Relaxed structures: InAs/In0.625Ga0.375As0.5625Sb0.4375 on In0.6875Ga0.3125As(001)

Each layer is strained to the substrate's lattice, and an alloy is one quasirandom cell.

Bulk In0.625Ga0.375As0.5625Sb0.4375, strained in its (001) plane (9 As, 6 Ga, 10 In and 7 Sb atoms), relaxed in r2SCAN+rVV10:
32
Lattice="8.4146 0 0 0 8.4146 0 0 0 12.5703" pbc="T T T"
In 4.248 4.168 0.612
In 4.157 0.03 0.73
In 8.35 4.055 0.755
In 0.065 0.117 0.87
As 2.165 0.121 2.4
Sb 2.149 4.088 2.421
Sb 6.262 0.009 2.513
Sb 6.238 4.205 2.566
In 2.182 6.432 3.949
Ga 2.219 1.975 3.968
Ga 6.193 2.072 4.086
Ga 6.204 6.351 4.093
Sb 0.032 2 5.463
As 4.173 1.98 5.477
As 4.257 6.438 5.582
Sb 8.345 6.423 5.588
In 4.167 4.169 6.937
Ga 4.227 0.052 7.038
In 0.086 4.172 7.146
Ga 8.385 0.052 7.204
As 2.142 0.029 8.441
As 6.267 0.132 8.546
As 2.191 4.184 8.629
Sb 6.269 4.103 8.739
In 2.196 6.361 10.044
In 2.119 2.054 10.14
Ga 6.294 1.961 10.223
In 6.222 6.474 10.159
As 4.29 2.04 11.642
As 8.331 2.028 11.642
As 4.169 6.357 11.747
Sb 0.039 6.342 11.774

A superlattice of the two layers (36 As, 9 Ga, 39 In and 12 Sb atoms), relaxed in r2SCAN:
96
Lattice="8.4146 0 0 0 8.4146 0 0 0 37.5721" pbc="T T T"
In 4.199 4.196 0.706
In 4.218 8.412 0.724
In 8.404 0.027 0.899
In 0.013 4.175 0.879
As 6.265 4.185 2.338
As 2.151 8.41 2.349
As 6.261 0.01 2.371
As 2.154 4.204 2.355
In 2.131 2.098 3.907
In 6.281 2.109 3.925
In 2.125 6.309 3.908
In 6.288 6.296 3.892
As 0.003 2.102 5.437
As 8.41 6.306 5.433
As 4.201 2.103 5.496
As 4.211 6.305 5.479
In 0 4.205 6.998
In 4.205 4.209 7.034
In 4.206 8.407 7.029
In 8.413 8.411 6.994
As 2.093 4.207 8.568
As 6.319 4.206 8.567
As 2.094 8.413 8.566
As 6.319 8.414 8.565
In 2.102 2.104 10.121
In 6.31 2.102 10.119
In 2.099 6.309 10.118
In 6.312 6.311 10.117
As 4.207 2.105 11.679
As 8.412 2.106 11.67
As 4.206 6.31 11.668
As 8.413 6.31 11.667
In 0.003 0 13.213
In 4.214 4.213 13.232
In 8.405 4.21 13.219
In 4.199 8.41 13.228
As 2.092 0 14.782
As 2.094 4.213 14.766
As 6.318 4.221 14.793
As 6.318 8.403 14.764
In 2.087 2.117 16.321
In 6.324 2.091 16.308
In 2.078 6.304 16.329
In 6.334 6.328 16.354
As 4.212 2.104 17.837
As 8.405 2.102 17.896
As 0.011 6.318 17.937
As 4.194 6.324 17.858
In 4.166 0.017 19.399
In 4.225 4.206 19.376
In 0.061 0.023 19.489
In 8.382 4.192 19.472
As 2.154 0.084 21.046
Sb 2.14 4.128 21.166
Sb 6.277 8.407 21.17
Sb 6.255 4.23 21.261
Ga 2.203 1.952 22.614
Ga 6.21 2.068 22.733
In 2.187 6.461 22.671
Ga 6.2 6.362 22.787
Sb 0.033 1.995 24.125
As 4.175 1.975 24.111
As 4.265 6.445 24.276
Sb 8.338 6.431 24.276
In 4.176 4.157 25.597
Ga 4.231 0.067 25.696
In 0.092 4.167 25.809
Ga 8.384 0.061 25.87
As 2.143 0.037 27.088
As 6.266 0.138 27.195
As 2.197 4.183 27.287
Sb 6.274 4.099 27.402
In 2.194 6.371 28.687
In 2.117 2.049 28.79
In 6.224 6.485 28.805
Ga 6.292 1.948 28.872
As 4.289 2.018 30.279
As 8.329 2.002 30.28
Sb 0.04 6.36 30.42
As 4.168 6.382 30.384
In 4.255 4.17 31.765
In 8.342 4.045 31.921
In 4.153 0.034 31.972
In 0.073 0.121 32.116
Sb 2.151 4.071 33.546
As 2.169 0.134 33.663
Sb 6.234 4.192 33.71
Sb 6.26 0.01 33.757
In 2.178 6.37 35.108
Ga 2.227 2.041 35.188
Ga 6.181 2.11 35.289
Ga 6.21 6.301 35.268
Sb 0.023 2.09 36.649
As 4.178 2.088 36.697
As 4.25 6.31 36.72
Sb 8.352 6.317 36.74
